Relaxed structures from a DFT study of the reaction H* + H* → H2(g) (recombinative desorption) at neighbouring atoms of two dimers in one row (Ge-H and Ge-H) on otherwise clean Si(001)-2×1

They can include metastable forms and reference structures, such as a clean host or a free molecule. Learned potentials proposed many of the starting structures, and made any amorphous part.

A slab (Ge2H34Si110), relaxed in r2SCAN+rVV10 with the first 64 atoms held:
146
Lattice="15.3748 0 0 0 15.3748 0 0 0 22.5" pbc="T T F"
H 1.922 0.789 6
H 5.766 0.789 6
H 9.609 0.789 6
H 13.453 0.789 6
H 1.922 3.055 6
H 5.766 3.055 6
H 9.609 3.055 6
H 13.453 3.055 6
H 1.922 4.633 6
H 5.766 4.633 6
H 9.609 4.633 6
H 13.453 4.633 6
H 1.922 6.899 6
H 5.766 6.899 6
H 9.609 6.899 6
H 13.453 6.899 6
H 1.922 8.476 6
H 5.766 8.476 6
H 9.609 8.476 6
H 13.453 8.476 6
H 1.922 10.742 6
H 5.766 10.742 6
H 9.609 10.742 6
H 13.453 10.742 6
H 1.922 12.32 6
H 5.766 12.32 6
H 9.609 12.32 6
H 13.453 12.32 6
H 1.922 14.586 6
H 5.766 14.586 6
H 9.609 14.586 6
H 13.453 14.586 6
Si 1.922 1.922 6.968
Si 5.766 1.922 6.968
Si 9.609 1.922 6.968
Si 13.453 1.922 6.968
Si 1.922 5.766 6.968
Si 5.766 5.766 6.968
Si 9.609 5.766 6.968
Si 13.453 5.766 6.968
Si 1.922 9.609 6.968
Si 5.766 9.609 6.968
Si 9.609 9.609 6.968
Si 13.453 9.609 6.968
Si 1.922 13.453 6.968
Si 5.766 13.453 6.968
Si 9.609 13.453 6.968
Si 13.453 13.453 6.968
Si 0 1.922 8.327
Si 3.844 1.922 8.327
Si 7.687 1.922 8.327
Si 11.531 1.922 8.327
Si 0 5.766 8.327
Si 3.844 5.766 8.327
Si 7.687 5.766 8.327
Si 11.531 5.766 8.327
Si 0 9.609 8.327
Si 3.844 9.609 8.327
Si 7.687 9.609 8.327
Si 11.531 9.609 8.327
Si 0 13.453 8.327
Si 3.844 13.453 8.327
Si 7.687 13.453 8.327
Si 11.531 13.453 8.327
Si 3.863 0 9.687
Si 7.628 -0.001 9.687
Si 11.543 0.002 9.688
Si 15.31 0.001 9.681
Si 3.899 3.84 9.673
Si 7.666 3.845 9.682
Si 11.589 3.844 9.683
Si 15.358 3.842 9.68
Si 3.861 7.687 9.682
Si 7.63 7.69 9.683
Si 11.551 7.689 9.683
Si 15.314 7.688 9.678
Si 3.909 11.534 9.678
Si 7.681 11.524 9.699
Si 11.588 11.527 9.691
Si 15.362 11.533 9.683
Si 1.949 3.841 10.937
Si 9.632 3.838 10.944
Si 1.893 7.689 10.937
Si 9.588 7.706 10.945
Si 1.957 11.536 10.938
Si 1.89 15.373 10.939
Si 9.648 11.518 10.983
Si 9.58 15.361 10.955
Si 13.424 0.002 11.138
Si 5.78 3.828 11.123
Si 13.483 3.836 11.131
Si 5.739 7.693 11.136
Si 13.431 7.694 11.134
Si 5.788 11.543 11.137
Si 13.486 11.545 11.134
Si 5.739 15.367 11.145
Si 9.611 5.778 12.245
Si 1.918 1.921 12.265
Si 9.606 1.921 12.278
Si 1.917 5.765 12.26
Si 1.922 9.611 12.261
Si 9.598 9.581 12.327
Si 1.924 13.454 12.272
Si 9.591 13.45 12.291
Si 5.759 1.919 12.548
Si 5.727 5.751 12.512
Si 13.471 5.762 12.523
Si 5.747 9.62 12.538
Si 13.471 9.622 12.532
Si 13.446 13.463 12.549
Si 13.45 1.922 12.55
Si 5.782 13.453 12.566
Si 7.757 5.75 13.73
Si 0.103 1.815 13.802
Si 7.777 1.786 13.815
Si 3.731 2.027 13.8
Si 11.423 2.028 13.806
Si 3.725 5.654 13.8
Si 11.444 5.662 13.758
Si 0.107 5.873 13.798
Si 0.112 9.51 13.794
Si 3.731 9.725 13.8
Si 7.76 9.658 13.785
Si 11.481 9.782 13.828
Si 3.745 13.347 13.804
Si 11.423 13.36 13.805
Si 7.815 13.515 13.806
Si 0.101 13.567 13.801
Si 10.522 0 14.532
Si 0.989 3.843 14.534
Si 8.702 3.784 14.529
Si 2.85 7.692 14.526
Si 10.758 7.728 14.549
Si 0.988 11.541 14.536
Si 2.851 15.371 14.537
Ge 8.373 7.687 14.986
Ge 8.44 11.566 15.06
Si 10.921 3.862 15.247
Si 8.302 15.348 15.238
Si 0.627 0.002 15.261
Si 3.213 3.841 15.264
Si 0.626 7.692 15.252
Si 3.211 11.536 15.263
Si 10.922 11.568 15.288
H 7.777 11.542 16.447
H 8.028 7.624 16.477

A slab (Ge2H34Si110), relaxed in r2SCAN+rVV10 with the first 64 atoms held:
146
Lattice="15.3748 0 0 0 15.3748 0 0 0 25" pbc="T T F"
H 1.922 0.789 6
H 5.766 0.789 6
H 9.609 0.789 6
H 13.453 0.789 6
H 1.922 3.055 6
H 5.766 3.055 6
H 9.609 3.055 6
H 13.453 3.055 6
H 1.922 4.633 6
H 5.766 4.633 6
H 9.609 4.633 6
H 13.453 4.633 6
H 1.922 6.899 6
H 5.766 6.899 6
H 9.609 6.899 6
H 13.453 6.899 6
H 1.922 8.476 6
H 5.766 8.476 6
H 9.609 8.476 6
H 13.453 8.476 6
H 1.922 10.742 6
H 5.766 10.742 6
H 9.609 10.742 6
H 13.453 10.742 6
H 1.922 12.32 6
H 5.766 12.32 6
H 9.609 12.32 6
H 13.453 12.32 6
H 1.922 14.586 6
H 5.766 14.586 6
H 9.609 14.586 6
H 13.453 14.586 6
Si 1.922 1.922 6.968
Si 5.766 1.922 6.968
Si 9.609 1.922 6.968
Si 13.453 1.922 6.968
Si 1.922 5.766 6.968
Si 5.766 5.766 6.968
Si 9.609 5.766 6.968
Si 13.453 5.766 6.968
Si 1.922 9.609 6.968
Si 5.766 9.609 6.968
Si 9.609 9.609 6.968
Si 13.453 9.609 6.968
Si 1.922 13.453 6.968
Si 5.766 13.453 6.968
Si 9.609 13.453 6.968
Si 13.453 13.453 6.968
Si 0 1.922 8.327
Si 3.844 1.922 8.327
Si 7.687 1.922 8.327
Si 11.531 1.922 8.327
Si 0 5.766 8.327
Si 3.844 5.766 8.327
Si 7.687 5.766 8.327
Si 11.531 5.766 8.327
Si 0 9.609 8.327
Si 3.844 9.609 8.327
Si 7.687 9.609 8.327
Si 11.531 9.609 8.327
Si 0 13.453 8.327
Si 3.844 13.453 8.327
Si 7.687 13.453 8.327
Si 11.531 13.453 8.327
Si 3.862 0 9.687
Si 7.628 -0.001 9.687
Si 11.543 0.002 9.688
Si 15.31 0.001 9.681
Si 3.898 3.84 9.673
Si 7.666 3.845 9.682
Si 11.589 3.844 9.683
Si 15.358 3.842 9.68
Si 3.862 7.687 9.682
Si 7.631 7.69 9.684
Si 11.551 7.689 9.683
Si 15.314 7.688 9.678
Si 3.909 11.534 9.678
Si 7.681 11.525 9.7
Si 11.588 11.527 9.691
Si 15.362 11.533 9.683
Si 1.949 3.841 10.938
Si 9.632 3.839 10.944
Si 1.893 7.689 10.937
Si 9.588 7.708 10.946
Si 1.957 11.536 10.939
Si 1.89 15.373 10.939
Si 9.648 11.519 10.984
Si 9.58 15.362 10.954
Si 13.424 0.002 11.137
Si 5.78 3.828 11.124
Si 13.483 3.836 11.131
Si 5.74 7.694 11.136
Si 13.431 7.693 11.134
Si 5.788 11.543 11.138
Si 13.486 11.544 11.134
Si 5.739 15.367 11.145
Si 9.612 5.779 12.245
Si 1.917 1.921 12.265
Si 9.606 1.922 12.276
Si 1.917 5.765 12.26
Si 1.923 9.611 12.261
Si 9.599 9.583 12.328
Si 1.923 13.454 12.272
Si 9.591 13.453 12.292
Si 5.759 1.919 12.548
Si 13.45 1.922 12.549
Si 5.728 5.751 12.513
Si 13.47 5.761 12.524
Si 5.748 9.62 12.539
Si 13.471 9.621 12.532
Si 13.446 13.462 12.547
Si 5.782 13.453 12.566
Si 7.758 5.752 13.73
Si 0.102 1.814 13.802
Si 7.778 1.786 13.815
Si 3.732 2.027 13.8
Si 11.422 2.025 13.804
Si 3.725 5.654 13.8
Si 11.442 5.66 13.759
Si 0.107 5.871 13.797
Si 0.112 9.508 13.795
Si 3.731 9.724 13.801
Si 7.762 9.659 13.786
Si 11.482 9.777 13.828
Si 3.744 13.347 13.802
Si 11.425 13.358 13.805
Si 7.815 13.517 13.808
Si 0.1 13.563 13.801
Si 0.989 3.841 14.534
Si 8.702 3.784 14.527
Si 2.85 7.691 14.527
Si 0.988 11.538 14.536
Si 2.851 15.371 14.536
Si 10.524 15.372 14.532
Si 10.76 7.725 14.557
Ge 8.373 7.687 14.987
Ge 8.441 11.567 15.06
Si 10.921 3.858 15.246
Si 8.303 15.349 15.24
Si 0.626 0 15.26
Si 3.213 3.84 15.262
Si 0.626 7.689 15.252
Si 3.211 11.536 15.262
Si 10.924 11.566 15.285
H 7.78 11.543 16.449
H 8.021 7.623 16.476

A slab (Ge2H36Si110), relaxed in r2SCAN+rVV10 with the first 64 atoms held:
148
Lattice="15.3748 0 0 0 15.3748 0 0 0 25" pbc="T T F"
H 1.922 0.789 6
H 5.766 0.789 6
H 9.609 0.789 6
H 13.453 0.789 6
H 1.922 3.055 6
H 5.766 3.055 6
H 9.609 3.055 6
H 13.453 3.055 6
H 1.922 4.633 6
H 5.766 4.633 6
H 9.609 4.633 6
H 13.453 4.633 6
H 1.922 6.899 6
H 5.766 6.899 6
H 9.609 6.899 6
H 13.453 6.899 6
H 1.922 8.476 6
H 5.766 8.476 6
H 9.609 8.476 6
H 13.453 8.476 6
H 1.922 10.742 6
H 5.766 10.742 6
H 9.609 10.742 6
H 13.453 10.742 6
H 1.922 12.32 6
H 5.766 12.32 6
H 9.609 12.32 6
H 13.453 12.32 6
H 1.922 14.586 6
H 5.766 14.586 6
H 9.609 14.586 6
H 13.453 14.586 6
Si 1.922 1.922 6.968
Si 5.766 1.922 6.968
Si 9.609 1.922 6.968
Si 13.453 1.922 6.968
Si 1.922 5.766 6.968
Si 5.766 5.766 6.968
Si 9.609 5.766 6.968
Si 13.453 5.766 6.968
Si 1.922 9.609 6.968
Si 5.766 9.609 6.968
Si 9.609 9.609 6.968
Si 13.453 9.609 6.968
Si 1.922 13.453 6.968
Si 5.766 13.453 6.968
Si 9.609 13.453 6.968
Si 13.453 13.453 6.968
Si 0 1.922 8.327
Si 3.844 1.922 8.327
Si 7.687 1.922 8.327
Si 11.531 1.922 8.327
Si 0 5.766 8.327
Si 3.844 5.766 8.327
Si 7.687 5.766 8.327
Si 11.531 5.766 8.327
Si 0 9.609 8.327
Si 3.844 9.609 8.327
Si 7.687 9.609 8.327
Si 11.531 9.609 8.327
Si 0 13.453 8.327
Si 3.844 13.453 8.327
Si 7.687 13.453 8.327
Si 11.531 13.453 8.327
Si 3.864 0 9.686
Si 7.631 -0.001 9.688
Si 11.546 0.002 9.686
Si 15.315 0.002 9.679
Si 3.903 3.841 9.677
Si 7.675 3.842 9.687
Si 11.589 3.844 9.687
Si 15.353 3.843 9.687
Si 3.863 7.687 9.684
Si 7.638 7.69 9.685
Si 11.555 7.688 9.682
Si 15.315 7.686 9.678
Si 3.903 11.533 9.679
Si 7.664 11.53 9.682
Si 11.582 11.529 9.686
Si 15.355 11.532 9.685
Si 1.893 0.001 10.939
Si 1.951 3.844 10.938
Si 1.893 7.687 10.938
Si 9.596 7.698 10.947
Si 1.95 11.533 10.94
Si 9.624 11.519 10.948
Si 9.637 3.849 10.958
Si 9.585 15.371 10.956
Si 13.429 0.01 11.132
Si 5.788 3.834 11.129
Si 13.476 3.846 11.147
Si 5.745 7.688 11.136
Si 13.434 7.681 11.135
Si 5.786 11.537 11.137
Si 13.474 11.531 11.136
Si 5.741 15.372 11.144
Si 1.924 1.923 12.265
Si 9.608 1.921 12.289
Si 1.922 5.765 12.265
Si 9.641 5.778 12.265
Si 1.921 9.609 12.264
Si 9.607 9.608 12.278
Si 9.577 13.441 12.264
Si 1.925 13.455 12.268
Si 5.75 5.754 12.527
Si 5.757 9.611 12.539
Si 13.457 9.606 12.537
Si 13.465 13.463 12.529
Si 5.763 1.922 12.552
Si 13.451 1.922 12.556
Si 13.444 5.765 12.556
Si 5.772 13.454 12.556
Si 7.788 5.771 13.746
Si 0.109 1.816 13.801
Si 7.783 1.805 13.823
Si 3.736 2.029 13.805
Si 11.429 2.036 13.828
Si 3.736 5.654 13.801
Si 11.41 5.711 13.803
Si 0.104 5.873 13.797
Si 0.105 9.498 13.796
Si 7.791 9.606 13.765
Si 11.425 9.61 13.773
Si 3.736 9.719 13.797
Si 3.742 13.349 13.803
Si 11.428 13.425 13.755
Si 7.807 13.53 13.797
Si 0.107 13.563 13.8
Si 2.854 -0.001 14.54
Si 10.486 0.034 14.545
Si 0.993 3.846 14.534
Si 8.719 3.798 14.544
Si 2.856 7.687 14.531
Si 0.986 11.529 14.53
Ge 8.433 7.681 15.035
Si 10.875 7.673 14.995
Si 10.814 11.526 15.004
Ge 8.371 11.553 15.023
Si 10.931 3.871 15.248
Si 8.271 15.354 15.249
Si 0.628 0.002 15.261
Si 3.216 3.843 15.265
Si 0.632 7.685 15.256
Si 3.209 11.532 15.256
H 11.399 7.692 16.391
H 11.384 11.553 16.382
H 7.853 7.65 16.455
H 7.839 11.529 16.463

A slab (Ge2H34Si110), relaxed in r2SCAN+rVV10 with the first 64 atoms held:
146
Lattice="15.3748 0 0 0 15.3748 0 0 0 25" pbc="T T F"
H 1.922 0.789 6
H 5.766 0.789 6
H 9.609 0.789 6
H 13.453 0.789 6
H 1.922 3.055 6
H 5.766 3.055 6
H 9.609 3.055 6
H 13.453 3.055 6
H 1.922 4.633 6
H 5.766 4.633 6
H 9.609 4.633 6
H 13.453 4.633 6
H 1.922 6.899 6
H 5.766 6.899 6
H 9.609 6.899 6
H 13.453 6.899 6
H 1.922 8.476 6
H 5.766 8.476 6
H 9.609 8.476 6
H 13.453 8.476 6
H 1.922 10.742 6
H 5.766 10.742 6
H 9.609 10.742 6
H 13.453 10.742 6
H 1.922 12.32 6
H 5.766 12.32 6
H 9.609 12.32 6
H 13.453 12.32 6
H 1.922 14.586 6
H 5.766 14.586 6
H 9.609 14.586 6
H 13.453 14.586 6
Si 1.922 1.922 6.968
Si 5.766 1.922 6.968
Si 9.609 1.922 6.968
Si 13.453 1.922 6.968
Si 1.922 5.766 6.968
Si 5.766 5.766 6.968
Si 9.609 5.766 6.968
Si 13.453 5.766 6.968
Si 1.922 9.609 6.968
Si 5.766 9.609 6.968
Si 9.609 9.609 6.968
Si 13.453 9.609 6.968
Si 1.922 13.453 6.968
Si 5.766 13.453 6.968
Si 9.609 13.453 6.968
Si 13.453 13.453 6.968
Si 0 1.922 8.327
Si 3.844 1.922 8.327
Si 7.687 1.922 8.327
Si 11.531 1.922 8.327
Si 0 5.766 8.327
Si 3.844 5.766 8.327
Si 7.687 5.766 8.327
Si 11.531 5.766 8.327
Si 0 9.609 8.327
Si 3.844 9.609 8.327
Si 7.687 9.609 8.327
Si 11.531 9.609 8.327
Si 0 13.453 8.327
Si 3.844 13.453 8.327
Si 7.687 13.453 8.327
Si 11.531 13.453 8.327
Si 3.863 0.001 9.685
Si 7.628 -0.001 9.685
Si 11.545 0.001 9.685
Si 15.316 0.002 9.677
Si 3.901 3.841 9.676
Si 7.672 3.843 9.685
Si 11.587 3.844 9.687
Si 15.354 3.843 9.686
Si 3.864 7.687 9.683
Si 7.641 7.691 9.689
Si 11.554 7.688 9.684
Si 15.317 7.686 9.678
Si 3.904 11.533 9.679
Si 7.668 11.53 9.686
Si 11.58 11.529 9.688
Si 15.357 11.532 9.684
Si 1.892 0 10.938
Si 1.95 3.843 10.939
Si 1.895 7.687 10.938
Si 1.951 11.533 10.939
Si 9.633 3.85 10.957
Si 9.599 7.703 10.958
Si 9.626 11.525 10.961
Si 9.582 15.372 10.952
Si 13.43 0.009 11.129
Si 5.785 3.832 11.127
Si 13.477 3.843 11.143
Si 5.744 7.687 11.135
Si 13.435 7.679 11.134
Si 5.786 11.538 11.137
Si 13.476 11.531 11.134
Si 5.738 15.372 11.142
Si 1.922 1.921 12.266
Si 9.605 1.923 12.281
Si 1.921 5.765 12.265
Si 9.637 5.78 12.269
Si 1.923 9.61 12.263
Si 9.603 9.613 12.299
Si 9.573 13.449 12.273
Si 1.923 13.454 12.266
Si 5.746 5.751 12.524
Si 5.752 9.612 12.537
Si 13.471 9.605 12.532
Si 13.472 13.463 12.526
Si 5.763 1.92 12.551
Si 13.453 1.92 12.552
Si 13.45 5.762 12.551
Si 5.77 13.457 12.556
Si 7.781 5.765 13.745
Si 0.107 1.812 13.803
Si 7.783 1.799 13.819
Si 3.735 2.027 13.803
Si 11.427 2.026 13.813
Si 3.735 5.653 13.801
Si 11.421 5.693 13.798
Si 0.105 5.87 13.798
Si 0.111 9.497 13.798
Si 7.776 9.608 13.772
Si 11.452 9.609 13.781
Si 3.734 9.719 13.799
Si 3.738 13.347 13.8
Si 11.442 13.425 13.758
Si 7.8 13.543 13.8
Si 0.11 13.564 13.802
Si 10.492 0.026 14.543
Si 0.993 3.842 14.534
Si 8.718 3.793 14.535
Si 2.857 7.686 14.531
Si 0.987 11.53 14.533
Si 2.851 15.373 14.538
Si 10.858 7.663 14.934
Ge 8.422 7.678 15.032
Si 10.796 11.528 14.96
Ge 8.351 11.56 15.021
Si 10.93 3.856 15.239
Si 0.627 0.001 15.266
Si 3.216 3.841 15.264
Si 0.633 7.682 15.258
Si 3.21 11.533 15.258
Si 8.277 15.358 15.258
H 7.859 7.641 16.458
H 7.835 11.54 16.465
